Relaxed point defects in SeO2Bi2 (I4/mmm)

Each is one defect in a periodic cell, named by the atoms that it adds and removes. Nearby atoms may have rearranged, and its site needn't be the most stable one. Unless it was free, the lattice is the bulk crystal's, which may come from another functional.

One O vacancy (Bi24O23Se12, charge +2), loosely relaxed in r2SCAN+rVV10:
59
Lattice="7.7568 -7.7568 0 9.696 1.9392 -6.0961 9.696 1.9392 6.0961" pbc="T T T"
Se 13.599 -1.973 -6.001
Bi 15.289 -3.868 -4.458
Bi 11.644 0.019 -4.293
O 15.563 -5.759 -3.075
O 13.539 -3.889 -3.063
O 11.618 -1.952 -3.067
O 15.528 -1.975 -3.071
O 19.351 -1.999 -3.066
O 11.639 1.955 -3.07
O 5.84 0.018 -3.04
O 9.695 -0.025 -3.018
O 13.583 -0.014 -3.034
O 17.455 0.011 -3.013
Bi 9.687 -5.836 -1.801
Bi 13.621 -5.814 -1.802
Bi 9.688 -1.99 -1.781
Bi 13.603 -1.952 -1.807
Bi 21.302 -1.956 -1.802
Bi 5.849 -1.939 -1.822
Bi 13.58 1.929 -1.812
Bi 17.464 1.978 -1.787
Bi 17.459 -1.738 -1.645
Bi 9.721 1.726 -1.649
Se 19.343 -0.069 -0.097
Se 11.591 0.044 -0.084
Se 15.561 -0.048 -0.1
Se 7.818 0.073 -0.103
Se 15.478 -3.859 0.027
Se 19.423 -3.899 0.027
Se 7.744 -3.842 -0.01
Se 11.585 -3.925 0.074
Se 23.333 -3.857 0.063
Se 3.853 0.03 0.077
Bi 9.909 -5.83 1.646
Bi 13.632 -5.811 1.778
Bi 17.459 -5.799 1.792
Bi 5.821 -1.973 1.797
Bi 9.68 -1.987 1.794
Bi 13.584 -1.972 1.806
Bi 17.438 -1.95 1.799
Bi 21.265 -1.936 1.783
Bi 13.558 1.98 1.797
Bi 17.462 1.997 1.798
O 11.675 -5.818 3.037
O 13.588 -3.871 3.037
O 17.452 -3.876 3.031
O 21.323 -3.886 3.036
O 5.841 0.006 3.02
O 9.705 0.001 3.018
O 13.575 0.003 3.023
O 17.449 -0.001 3.024
O 15.532 -5.807 3.07
O 11.616 -1.967 3.058
O 19.373 -1.957 3.065
O 15.506 -1.933 3.063
O 11.641 1.93 3.059
Bi 15.539 -3.88 4.292
Bi 11.61 -0.003 4.274
Se 9.719 1.887 6.071

One O vacancy (Bi24O23Se12, charge +1, atomic moments summing to 0.6 μB), loosely relaxed in r2SCAN+rVV10:
59
Lattice="7.7568 -7.7568 0 9.696 1.9392 -6.0961 9.696 1.9392 6.0961" pbc="T T T"
Se 13.611 -1.966 -6.003
Bi 15.435 -3.877 -4.367
Bi 11.641 0.006 -4.308
O 15.537 -5.809 -3.065
O 13.575 -3.889 -3.051
O 11.628 -1.949 -3.067
O 15.495 -1.94 -3.063
O 11.636 1.942 -3.059
O 9.692 -3.887 -3.038
O 5.826 0.003 -3.04
O 9.696 -0.017 -3.023
O 13.576 -0.006 -3.037
O 17.452 -0.011 -3.029
Bi 9.699 -5.822 -1.794
Bi 13.615 -5.817 -1.797
Bi 9.693 -1.978 -1.784
Bi 5.834 -1.946 -1.816
Bi 13.59 -1.949 -1.797
Bi 21.312 -1.95 -1.803
Bi 13.58 1.933 -1.801
Bi 17.46 1.945 -1.791
Bi 17.451 -1.865 -1.739
Bi 9.724 1.798 -1.701
Se 19.367 -0.068 -0.08
Se 15.551 -0.047 -0.089
Se 7.796 0.066 -0.098
Se 11.606 0.058 -0.081
Se 15.493 -3.859 0.019
Se 19.42 -3.892 0.036
Se 23.326 -3.856 0.043
Se 7.753 -3.841 -0.015
Se 11.591 -3.908 0.052
Se 3.849 0.03 0.072
Bi 9.762 -5.835 1.729
Bi 13.588 -5.816 1.785
Bi 17.448 -5.8 1.797
Bi 5.801 -1.965 1.792
Bi 9.693 -1.971 1.789
Bi 13.587 -1.964 1.796
Bi 17.451 -1.948 1.783
Bi 21.309 -1.933 1.783
Bi 13.56 1.975 1.793
Bi 17.457 1.97 1.798
O 11.642 -5.82 3.04
O 9.704 -3.887 3.023
O 13.578 -3.872 3.033
O 17.453 -3.874 3.034
O 21.333 -3.882 3.034
O 5.837 0.004 3.019
O 9.702 -0.001 3.02
O 13.576 0.005 3.018
O 17.448 -0.003 3.022
O 15.518 -5.816 3.069
O 11.636 -1.945 3.056
O 15.505 -1.938 3.059
O 11.641 1.936 3.06
Bi 15.529 -3.891 4.302
Bi 11.619 0.002 4.283
Se 9.72 1.912 6.061

One Se vacancy (Bi24O24Se11, charge +2), loosely relaxed in r2SCAN+rVV10:
59
Lattice="7.7568 -7.7568 0 9.696 1.9392 -6.0961 9.696 1.9392 6.0961" pbc="T T T"
Bi 15.46 -3.829 -4.277
Bi 11.684 -0.056 -4.269
O 15.534 -5.825 -3.092
O 17.456 -3.887 -3.053
O 11.66 -1.936 -3.06
O 15.506 -1.94 -3.062
O 9.697 -0.003 -3.054
O 11.627 1.942 -3.082
O 9.717 -3.869 -3.049
O 13.587 -3.877 -3.026
O 13.577 -0.007 -3.024
O 17.442 -0.01 -3.039
Bi 13.611 -5.832 -1.794
Bi 9.769 -5.75 -1.814
Bi 17.462 -1.98 -1.793
Bi 5.821 -1.946 -1.779
Bi 9.696 -1.917 -1.792
Bi 13.589 -1.947 -1.766
Bi 21.341 -1.947 -1.784
Bi 9.701 1.928 -1.816
Bi 13.554 1.936 -1.792
Bi 17.399 1.869 -1.821
Se 7.744 -3.947 -0.018
Se 11.623 -3.897 -0.001
Se 15.509 -3.866 -0.004
Se 23.324 -3.87 -0.002
Se 19.427 -3.815 0.004
Se 7.733 -0.056 -0.016
Se 3.83 -0.01 -0.008
Se 11.646 -0.014 0.002
Se 15.536 0.021 -0.004
Se 19.405 0.076 0.006
Bi 13.566 -1.935 1.748
Bi 13.604 -5.816 1.775
Bi 17.454 -5.809 1.802
Bi 9.759 -5.747 1.805
Bi 17.453 -1.971 1.775
Bi 5.817 -1.934 1.771
Bi 9.696 -1.901 1.776
Bi 21.33 -1.939 1.766
Bi 13.536 1.943 1.776
Bi 17.381 1.864 1.795
O 9.712 -3.871 3.026
O 13.578 -3.874 3.011
O 17.459 -3.876 3.039
O 21.341 -3.863 3.028
O 11.649 -1.943 3.046
O 15.495 -1.945 3.046
O 5.819 -0.008 3.03
O 9.698 0.005 3.038
O 13.568 -0.004 3.011
O 17.438 -0.011 3.034
O 11.639 -5.812 3.052
O 15.528 -5.823 3.068
O 11.621 1.945 3.079
O 15.509 1.923 3.053
Bi 15.467 -3.825 4.26
Bi 11.693 -0.058 4.266
Se 13.58 -1.939 6.089

One Bi vacancy (Bi23O24Se12, charge -3), loosely relaxed in r2SCAN+rVV10:
59
Lattice="7.7568 -7.7568 0 9.696 1.9392 -6.0961 9.696 1.9392 6.0961" pbc="T T T"
Bi 15.575 -3.933 -4.254
Bi 11.564 0.059 -4.252
O 11.768 1.942 -3.158
O 11.662 -5.799 -3.054
O 15.407 -5.808 -3.131
O 17.464 -3.79 -3.126
O 9.693 -0.077 -3.096
O 15.487 1.919 -3.059
O 13.57 -3.863 -3.012
O 21.338 -3.87 -3.011
O 9.705 -3.848 -3.014
O 15.496 -1.962 -3.027
O 7.746 -1.927 -3.042
O 11.644 -1.929 -3.029
O 19.415 -1.95 -3.038
O 5.817 -0.009 -3.01
O 13.568 -0.036 -3.006
O 17.441 -0.047 -3.02
Bi 9.705 -5.817 -1.818
Bi 13.663 -5.824 -1.809
Bi 17.475 -2.051 -1.807
Bi 13.575 -1.952 -1.787
Bi 5.806 -1.949 -1.765
Bi 21.362 -1.943 -1.765
Bi 9.684 -1.84 -1.8
Bi 13.503 1.93 -1.82
Bi 17.46 1.922 -1.811
Se 23.256 -3.884 -0.075
Se 3.898 -0.017 -0.072
Se 19.397 -0.016 -0.052
Se 7.738 -3.858 -0.05
Se 11.649 -3.868 0.034
Se 15.499 -0.017 0.041
Se 15.514 -3.875 0.105
Se 19.43 -3.848 0.089
Se 7.731 -0.04 0.087
Se 11.644 -0.014 0.106
Bi 9.693 1.939 1.638
Bi 13.57 -1.935 1.744
Bi 9.648 -5.871 1.834
Bi 13.568 -5.803 1.785
Bi 9.713 -1.955 1.788
Bi 5.827 -1.947 1.801
Bi 17.43 -1.92 1.787
Bi 21.31 -1.931 1.81
Bi 13.581 1.932 1.784
Bi 17.51 2.009 1.847
O 15.516 -5.837 3.041
O 13.581 -3.885 3.03
O 17.464 -3.88 3.004
O 9.689 -0.001 3.001
O 13.572 0.006 3.027
O 11.634 1.947 3.042
O 11.636 -1.949 3.074
O 15.517 -1.94 3.07
Bi 15.518 -3.886 4.292
Bi 11.645 -0.011 4.293
Se 13.577 -1.934 6.004
Se 9.701 1.94 6.086

One interstitial O atom (Bi24O25Se12, charge -2), loosely relaxed in r2SCAN+rVV10:
61
Lattice="7.7568 -7.7568 0 9.696 1.9392 -6.0961 9.696 1.9392 6.0961" pbc="T T T"
Se 9.649 1.89 -6.041
Bi 15.523 -3.917 -4.337
Bi 11.601 0.005 -4.346
O 15.522 -1.974 -3.19
O 13.53 -0.002 -3.16
O 13.577 -3.912 -3.081
O 17.443 -3.905 -3.062
O 11.62 -1.944 -3.107
O 11.606 1.933 -3.107
O 11.631 -5.807 -3.016
O 15.528 -5.821 -3.024
O 9.714 -3.873 -2.979
O 9.718 -0.003 -2.997
O 7.933 -1.934 -2.83
O 5.803 0.15 -2.849
Bi 5.817 -1.944 -1.903
Bi 13.644 -1.887 -1.853
Bi 9.696 -5.802 -1.782
Bi 17.436 -1.915 -1.825
Bi 21.328 -1.945 -1.825
Bi 9.718 1.932 -1.824
Bi 13.603 1.909 -1.822
Bi 17.395 1.885 -1.846
Bi 13.586 -5.719 -1.728
Bi 9.823 -1.947 -1.722
Se 15.517 0.02 -0.706
Se 23.238 -4.045 0.01
Se 7.782 -3.917 0.05
Se 11.659 -3.866 0.028
Se 19.407 -3.884 0.04
Se 15.549 -3.709 0.019
Se 23.206 -0.074 0.032
Se 11.797 0.029 0.019
Se 19.214 -0.036 0.033
Se 7.81 0.059 0.037
Se 3.845 0.02 0.052
Bi 9.686 -5.817 1.748
Bi 5.814 -1.927 1.691
Bi 13.544 -5.766 1.758
Bi 17.47 -5.763 1.781
Bi 21.293 -1.961 1.789
Bi 9.729 -1.932 1.762
Bi 13.686 -1.827 1.906
Bi 17.323 -1.817 1.904
Bi 17.36 1.84 1.898
Bi 13.637 1.879 1.894
O 15.542 -0.067 1.97
O 7.806 -1.941 2.937
O 5.817 0.045 2.901
O 11.638 -5.801 3.028
O 15.512 -5.785 3.007
O 9.721 -3.871 2.99
O 9.725 0.02 2.979
O 13.554 -3.888 3.077
O 17.458 -3.885 3.09
O 11.611 -1.941 3.107
O 11.628 1.946 3.103
O 13.408 0.008 3.238
O 15.501 -2.121 3.295
Bi 15.518 -4.01 4.385
Bi 11.527 0.005 4.363

One interstitial Bi atom (Bi25O24Se12, charge +5), loosely relaxed in r2SCAN+rVV10:
61
Lattice="7.7568 -7.7568 0 9.696 1.9392 -6.0961 9.696 1.9392 6.0961" pbc="T T T"
Bi 15.52 -3.818 -4.3
Bi 11.686 0.018 -4.302
Bi 15.507 0.003 -3.868
O 15.575 -5.76 -3.084
O 11.639 -1.934 -3.074
O 9.746 0.07 -3.07
O 11.663 1.966 -3.05
O 9.721 -3.918 -3.037
O 13.562 -3.879 -3.047
O 17.476 -3.862 -3.023
O 21.3 -3.889 -3.014
O 19.364 -1.959 -3.04
O 15.513 -1.974 -2.896
O 13.545 -0.009 -2.86
O 17.471 0.004 -2.851
O 15.507 1.983 -2.886
Bi 13.621 -5.833 -1.861
Bi 9.676 -1.894 -1.87
Bi 9.697 -5.835 -1.785
Bi 17.483 -5.786 -1.781
Bi 21.311 -1.972 -1.769
Bi 13.482 -2.032 -1.731
Bi 17.513 -2.006 -1.735
Bi 13.517 2.007 -1.736
Bi 17.562 2.031 -1.719
Bi 5.837 -1.91 -0.794
Se 15.503 0.004 -0.163
Se 7.802 -7.684 0.009
Se 11.577 -3.952 -0.011
Se 15.446 -4.049 -0.039
Se 19.392 -3.879 -0.025
Se 7.731 -3.85 -0.024
Se 23.32 -3.72 -0.03
Se 11.471 -0.101 -0.026
Se 3.897 -0.025 -0.041
Se 7.73 -0.024 -0.026
Se 19.551 0.099 -0.045
Bi 13.262 -2.234 1.591
Bi 17.724 2.218 1.625
Bi 17.703 -2.194 1.675
Bi 13.353 2.203 1.678
Bi 13.566 -5.873 1.815
Bi 9.693 -5.808 1.845
Bi 9.62 -1.95 1.804
Bi 21.353 -1.903 1.797
Bi 9.678 1.904 1.8
Bi 15.506 -0.028 2.444
O 15.548 -2.151 2.738
O 13.364 -0.031 2.66
O 17.65 0.032 2.719
O 15.486 2.101 2.8
O 15.525 -5.816 3.048
O 13.513 -3.93 3.016
O 17.512 -3.926 3.02
O 21.283 -3.828 3.026
O 11.578 -2.019 3.019
O 9.692 -0.002 3.027
O 11.617 1.972 3.052
Bi 15.474 -3.858 4.227
Bi 11.674 -0.074 4.221
Se 13.615 -1.891 6.03

One interstitial Bi atom (Bi25O24Se12, charge +3), loosely relaxed in r2SCAN+rVV10:
61
Lattice="7.7568 -7.7568 0 9.696 1.9392 -6.0961 9.696 1.9392 6.0961" pbc="T T T"
Se 9.702 1.92 -6.039
Bi 15.558 -3.836 -4.372
Bi 11.702 -0.012 -4.319
Bi 15.521 -0.086 -4.073
O 15.562 -5.766 -3.071
O 13.58 -3.873 -3.09
O 17.488 -3.902 -3.051
O 11.61 -1.951 -3.082
O 19.392 -1.98 -3.055
O 11.67 1.943 -3.068
O 11.619 -5.782 -3.037
O 9.752 -3.944 -3.004
O 21.335 -3.886 -3.018
O 15.534 -2.026 -3.031
O 9.757 0.048 -3.034
O 13.552 -0.047 -3.008
O 17.479 -0.041 -2.995
O 5.82 0.012 -2.719
Bi 9.661 -1.939 -1.876
Bi 17.502 -5.783 -1.768
Bi 13.636 -5.714 -1.808
Bi 13.53 -1.997 -1.762
Bi 17.466 -1.99 -1.758
Bi 21.303 -1.975 -1.75
Bi 13.581 1.941 -1.793
Bi 17.47 1.979 -1.786
Bi 9.713 -5.782 -1.724
Bi 5.78 -1.496 -1.042
Se 15.545 -0.096 -0.62
Se 15.544 -3.931 -0.072
Se 7.76 -3.92 0.014
Se 11.614 -3.885 0.017
Se 23.266 -3.938 0.031
Se 7.796 0.006 0.049
Se 11.621 0.003 0.009
Se 19.402 0.008 -0.035
Se 23.243 -0.032 -0.002
Se 19.421 -3.956 0.058
Se 3.828 0.021 0.055
Bi 17.79 2.221 1.643
Bi 17.701 -2.161 1.734
Bi 13.237 -2.13 1.68
Bi 13.245 2.168 1.735
Bi 9.684 -5.8 1.834
Bi 13.562 -5.827 1.819
Bi 9.599 -1.991 1.761
Bi 21.41 -1.895 1.759
Bi 17.377 -5.83 1.852
Bi 15.508 0.064 2.103
O 15.565 -2.026 2.786
O 17.625 -0.054 2.817
O 13.419 -0.079 2.944
O 13.504 -3.876 3.04
O 5.824 0.014 3.025
O 9.677 -0.008 3.01
O 15.489 -5.762 3.083
O 17.497 -3.9 3.086
O 11.531 -2.02 3.064
O 11.564 1.977 3.122
Bi 15.465 -3.704 4.239
Bi 11.626 -0.09 4.273

One interstitial Bi atom (Bi25O24Se12, charge +4, atomic moments summing to 0.7 μB), loosely relaxed in r2SCAN+rVV10:
61
Lattice="7.7568 -7.7568 0 9.696 1.9392 -6.0961 9.696 1.9392 6.0961" pbc="T T T"
Bi 15.528 -3.826 -4.304
Bi 11.685 0.02 -4.308
Bi 15.506 -0.001 -3.879
O 15.586 -5.76 -3.078
O 13.561 -3.887 -3.052
O 11.636 -1.94 -3.08
O 9.753 0.073 -3.063
O 11.664 1.963 -3.054
O 9.721 -3.929 -3.027
O 17.482 -3.865 -3.025
O 21.3 -3.889 -3.017
O 19.367 -1.956 -3.048
O 15.515 -1.983 -2.914
O 13.54 -0.012 -2.881
O 17.476 0.003 -2.876
O 15.506 1.986 -2.915
Bi 13.619 -5.842 -1.87
Bi 9.679 -1.898 -1.876
Bi 9.692 -5.833 -1.771
Bi 17.487 -5.789 -1.772
Bi 21.309 -1.969 -1.765
Bi 13.489 -2.034 -1.729
Bi 17.511 -2.002 -1.732
Bi 13.524 1.997 -1.733
Bi 17.551 2.023 -1.726
Bi 5.838 -1.921 -0.784
Se 15.508 0.005 -0.217
Se 19.515 0.069 -0.054
Se 7.8 -7.704 0.018
Se 15.476 -4.005 -0.048
Se 7.743 -3.87 -0.011
Se 11.59 -3.922 0.008
Se 19.392 -3.873 -0.022
Se 23.298 -3.749 -0.039
Se 11.516 -0.07 -0.048
Se 3.884 -0.01 -0.028
Se 7.747 -0.01 -0.016
Bi 13.278 -2.211 1.617
Bi 17.724 2.208 1.633
Bi 17.684 -2.191 1.691
Bi 13.34 2.186 1.688
Bi 13.557 -5.866 1.801
Bi 9.695 -5.812 1.842
Bi 9.629 -1.953 1.792
Bi 21.352 -1.91 1.795
Bi 9.665 1.906 1.797
Bi 15.509 -0.014 2.44
O 13.334 -0.01 2.706
O 17.695 0.026 2.713
O 15.543 -2.171 2.774
O 15.499 2.154 2.774
O 15.52 -5.815 3.042
O 13.507 -3.932 3.017
O 17.511 -3.932 3.035
O 21.272 -3.834 3.038
O 11.575 -2.016 3.027
O 9.694 0 3.02
O 11.602 1.979 3.064
Bi 15.467 -3.86 4.232
Bi 11.666 -0.062 4.227
Se 13.595 -1.914 6.041

One interstitial Bi atom (Bi25O24Se12, charge +2, atomic moments summing to 0.8 μB), loosely relaxed in r2SCAN+rVV10:
61
Lattice="7.7568 -7.7568 0 9.696 1.9392 -6.0961 9.696 1.9392 6.0961" pbc="T T T"
Se 9.691 1.922 -6.057
Bi 15.548 -3.854 -4.354
Bi 11.724 0.014 -4.324
Bi 15.521 -0.06 -4.034
O 15.554 -5.776 -3.074
O 13.575 -3.881 -3.101
O 17.484 -3.909 -3.068
O 11.616 -1.959 -3.095
O 11.678 1.952 -3.067
O 11.619 -5.779 -3.047
O 9.747 -3.944 -3.02
O 21.334 -3.885 -3.025
O 15.534 -2.052 -3.032
O 13.524 -0.049 -2.986
O 17.509 -0.04 -2.998
O 9.772 0.056 -3.04
O 5.804 0.037 -2.587
Bi 9.679 -1.945 -1.885
Bi 17.488 -5.787 -1.763
Bi 13.621 -5.738 -1.784
Bi 13.542 -2.006 -1.759
Bi 17.462 -1.985 -1.761
Bi 21.299 -1.965 -1.771
Bi 13.583 1.94 -1.777
Bi 17.465 1.963 -1.776
Bi 9.726 -5.781 -1.732
Bi 5.81 -1.671 -0.945
Se 15.554 -0.139 -0.558
Se 15.578 -3.917 -0.069
Se 19.405 0.012 -0.06
Se 23.267 -3.954 0.022
Se 7.746 -3.894 -0.009
Se 11.595 -3.873 -0.002
Se 19.416 -3.936 0.036
Se 11.643 0.032 -0.015
Se 3.793 0.028 0.072
Se 7.848 0.034 0.067
Bi 17.821 2.213 1.624
Bi 13.283 -2.111 1.681
Bi 17.649 -2.146 1.725
Bi 13.202 2.163 1.693
Bi 9.703 -5.818 1.821
Bi 13.551 -5.836 1.799
Bi 9.614 -1.98 1.753
Bi 21.393 -1.909 1.77
Bi 9.591 1.913 1.829
Bi 15.504 0.171 2.247
O 15.532 -2.03 2.757
O 17.666 -0.062 2.798
O 13.359 -0.095 2.877
O 9.707 -3.919 3.029
O 13.504 -3.88 3.026
O 5.824 0.039 3.04
O 9.682 -0.004 3.01
O 15.485 -5.769 3.079
O 17.479 -3.886 3.082
O 11.543 -2.017 3.056
O 11.558 1.985 3.114
Bi 15.471 -3.719 4.22
Bi 11.627 -0.08 4.261
Se 13.555 -1.945 6.064

O in place of one Bi atom (Bi23O25Se12, charge -1), loosely relaxed in r2SCAN+rVV10:
60
Lattice="7.7568 -7.7568 0 9.696 1.9392 -6.0961 9.696 1.9392 6.0961" pbc="T T T"
Bi 15.604 -3.967 -4.279
Bi 11.571 0.076 -4.296
O 17.474 -3.808 -3.162
O 11.804 1.945 -3.225
O 15.407 -5.818 -3.126
O 15.486 -1.984 -3.08
O 11.656 -1.946 -3.065
O 9.702 -0.108 -3.144
O 13.576 -0.045 -3.069
O 13.574 -3.86 -3.031
O 17.403 -0.071 -3.039
O 5.818 -0.002 -3.019
Bi 17.442 -2.054 -1.856
Bi 9.657 -1.876 -1.853
Bi 13.574 1.938 -1.918
Bi 9.694 -5.824 -1.849
Bi 13.665 -5.829 -1.806
Bi 5.781 -1.919 -1.765
Bi 13.613 -1.949 -1.839
Bi 21.362 -1.869 -1.826
Bi 17.392 1.898 -1.776
O 10.729 1.968 -0.41
Se 19.345 -4.094 -0.122
Se 23.213 -3.895 -0.09
Se 7.715 -3.85 -0.057
Se 19.365 -0.206 -0.068
Se 3.899 0.008 -0.098
Se 11.575 0.275 -0.12
Se 11.622 -3.722 0.019
Se 15.471 -0.01 0.028
Se 19.355 3.832 -0.035
Se 15.466 -3.845 0.115
Se 7.717 -0.017 0.074
Bi 5.828 -1.964 1.73
Bi 13.627 -1.985 1.745
Bi 9.652 -5.87 1.787
Bi 13.536 -5.804 1.751
Bi 17.255 -5.818 1.799
Bi 9.628 -1.987 1.793
Bi 17.387 -1.884 1.801
Bi 21.374 -1.881 1.828
Bi 13.637 1.951 1.799
Bi 17.524 2.028 1.829
O 11.651 -5.78 3.026
O 9.694 -3.878 3.012
O 17.411 -3.86 3.046
O 21.348 -3.861 3.026
O 13.583 -3.842 3.001
O 11.611 -1.916 3.023
O 19.388 -1.924 3.04
O 5.804 -0.033 2.97
O 9.629 -0.018 3.039
O 13.555 0.029 3.01
O 17.409 0.006 3.042
O 11.6 1.955 3.003
O 15.405 -5.829 3.12
O 15.478 -1.924 3.076
Bi 11.629 0.026 4.247
Bi 15.477 -3.846 4.363
Se 13.519 -1.971 5.992

O in place of one Bi atom (Bi23O25Se12, charge -3), loosely relaxed in r2SCAN+rVV10:
60
Lattice="7.7568 -7.7568 0 9.696 1.9392 -6.0961 9.696 1.9392 6.0961" pbc="T T T"
Bi 15.544 -3.959 -4.292
Bi 11.526 0.069 -4.264
O 15.38 -5.836 -3.154
O 17.417 -3.788 -3.163
O 11.709 1.939 -3.169
O 15.414 -1.959 -3.127
O 9.652 -0.111 -3.135
O 15.424 1.909 -3.09
O 13.567 -3.89 -2.995
O 21.29 -3.888 -3.039
O 9.675 -3.829 -3.017
O 7.694 -1.91 -3.029
O 11.628 -1.913 -3.016
O 13.526 -0.029 -3.03
Bi 9.678 -5.813 -1.871
Bi 17.382 -2.001 -1.89
Bi 13.468 1.906 -1.853
Bi 17.426 1.912 -1.876
Bi 13.632 -5.856 -1.834
Bi 13.563 -1.957 -1.796
Bi 5.77 -1.948 -1.772
Bi 9.646 -1.861 -1.813
Bi 21.371 -1.929 -1.825
Se 7.699 -3.908 -0.092
Se 23.143 -3.891 -0.087
Se 19.364 -0.1 -0.106
Se 3.843 -0.047 -0.103
Se 19.336 3.81 -0.052
Se 11.63 -3.928 -0.001
Se 15.555 -3.902 0.037
Se 19.369 -3.253 0.018
Se 7.668 -0.048 0.045
Se 15.45 -0.029 -0.009
Se 11.607 -0.182 0.121
O 19.43 -5.055 0.258
Bi 9.749 1.836 1.551
Bi 13.546 -5.83 1.749
Bi 9.694 -1.99 1.733
Bi 13.555 -1.954 1.714
Bi 5.76 -1.942 1.733
Bi 13.52 1.885 1.733
Bi 9.617 -5.86 1.807
Bi 17.369 -1.898 1.784
Bi 21.348 -1.882 1.811
Bi 17.455 1.993 1.834
O 17.471 -3.912 2.911
O 15.484 -5.88 2.997
O 9.684 -3.888 2.998
O 13.592 -3.921 2.971
O 21.285 -3.881 2.961
O 7.681 -1.966 2.987
O 11.629 -1.955 2.996
O 9.66 -0.059 2.987
O 13.554 -0.033 3.013
O 11.601 1.887 3.024
O 15.475 -1.964 3.084
O 15.479 1.915 3.066
Bi 15.528 -3.933 4.228
Bi 11.624 -0.029 4.268
Se 13.53 -1.97 5.999

O in place of one Bi atom (Bi23O25Se12, charge -5), loosely relaxed in r2SCAN+rVV10:
60
Lattice="7.7568 -7.7568 0 9.696 1.9392 -6.0961 9.696 1.9392 6.0961" pbc="T T T"
Bi 15.504 -3.933 -4.297
Bi 11.556 -0.017 -4.319
O 11.855 1.951 -3.397
O 17.46 -3.692 -3.31
O 15.376 -5.815 -3.17
O 9.688 -0.123 -3.163
O 11.688 -5.784 -3.041
O 13.602 -3.867 -2.963
O 9.717 -3.823 -2.996
O 21.316 -3.847 -2.981
O 15.464 -1.972 -3.013
O 7.73 -1.924 -3.018
O 11.641 -1.909 -2.986
O 19.428 -1.942 -3.013
O 17.398 -0.083 -2.991
O 5.814 -0.017 -2.991
O 13.52 -0.048 -2.982
O 15.408 1.89 -3.01
Bi 9.661 -5.861 -1.869
Bi 13.646 -5.824 -1.795
Bi 17.456 -2.114 -1.839
Bi 13.548 -1.963 -1.755
Bi 9.685 -1.851 -1.8
Bi 13.351 1.931 -1.846
Bi 17.456 1.934 -1.807
Bi 5.776 -1.982 -1.743
Bi 21.378 -1.905 -1.749
O 17.881 -5.579 -1.288
Se 3.957 -0.018 -0.062
Se 11.666 -3.858 0.018
Se 23.223 -3.878 -0.015
Se 7.723 -3.798 -0.034
Se 15.468 -0.041 0.044
Se 19.408 -0.036 -0.013
Se 15.432 -3.778 0.128
Se 7.665 -0.09 0.087
Se 19.585 -3.656 0.22
Se 11.751 -0.153 0.172
Bi 9.713 1.932 0.62
Bi 9.679 -5.805 1.734
Bi 5.774 -1.966 1.844
Bi 13.578 -1.936 1.769
Bi 17.436 -1.929 1.821
Bi 21.306 -1.941 1.79
Bi 13.588 1.935 1.814
Bi 17.477 1.984 1.843
Bi 13.562 -5.839 1.865
Bi 9.683 -1.932 1.851
O 13.579 -0.006 3.042
O 15.377 -5.871 3.141
O 13.577 -3.884 3.051
O 17.466 -3.795 3.055
O 11.644 -1.946 3.085
O 15.51 -1.941 3.09
O 9.654 -0.115 3.109
O 11.738 1.95 3.083
Bi 15.586 -3.952 4.247
Bi 11.576 0.057 4.244
Se 17.452 -5.816 6.056
Se 13.592 -1.916 6.066

O in place of one Bi atom (Bi23O25Se12, charge -2, atomic moments summing to 0.7 μB), loosely relaxed in r2SCAN+rVV10:
60
Lattice="7.7568 -7.7568 0 9.696 1.9392 -6.0961 9.696 1.9392 6.0961" pbc="T T T"
Bi 15.554 -3.963 -4.297
Bi 11.523 0.076 -4.261
O 15.375 -5.833 -3.159
O 17.418 -3.779 -3.16
O 11.708 1.938 -3.154
O 15.426 -1.96 -3.129
O 9.653 -0.116 -3.131
O 15.429 1.911 -3.088
O 13.563 -3.881 -3.011
O 21.288 -3.884 -3.033
O 9.672 -3.834 -3.032
O 11.629 -1.922 -3.019
O 13.526 -0.034 -3.03
Bi 9.683 -5.818 -1.866
Bi 17.371 -1.986 -1.904
Bi 13.48 1.901 -1.858
Bi 17.426 1.914 -1.871
Bi 13.634 -5.85 -1.836
Bi 13.566 -1.956 -1.796
Bi 5.774 -1.943 -1.774
Bi 9.64 -1.866 -1.823
Bi 21.377 -1.917 -1.833
Se 7.683 -3.892 -0.09
Se 23.117 -3.907 -0.076
Se 3.833 -0.067 -0.1
Se 19.357 -0.122 -0.095
Se 19.335 3.792 -0.057
Se 11.622 -3.914 -0.006
Se 15.549 -3.906 0.045
Se 19.358 -3.279 -0.002
Se 7.668 -0.045 0.048
Se 15.47 -0.025 -0.001
Se 11.607 -0.17 0.073
O 19.484 -5.055 0.278
Bi 9.709 1.85 1.597
Bi 13.539 -5.829 1.741
Bi 9.683 -1.991 1.738
Bi 13.57 -1.964 1.713
Bi 5.76 -1.928 1.729
Bi 9.618 -5.868 1.811
Bi 17.365 -1.891 1.783
Bi 21.354 -1.87 1.817
Bi 13.542 1.882 1.757
Bi 17.468 1.998 1.83
O 17.467 -3.913 2.919
O 15.485 -5.877 2.999
O 9.683 -3.876 2.999
O 13.594 -3.914 2.974
O 21.286 -3.884 2.952
O 7.683 -1.965 2.989
O 11.622 -1.954 2.986
O 9.658 -0.057 2.984
O 13.553 -0.042 3.008
O 11.598 1.884 3.022
O 15.479 -1.969 3.084
O 17.387 0.024 3.054
O 15.478 1.91 3.062
Bi 15.533 -3.931 4.238
Bi 11.622 -0.027 4.268
Se 13.527 -1.976 6.009
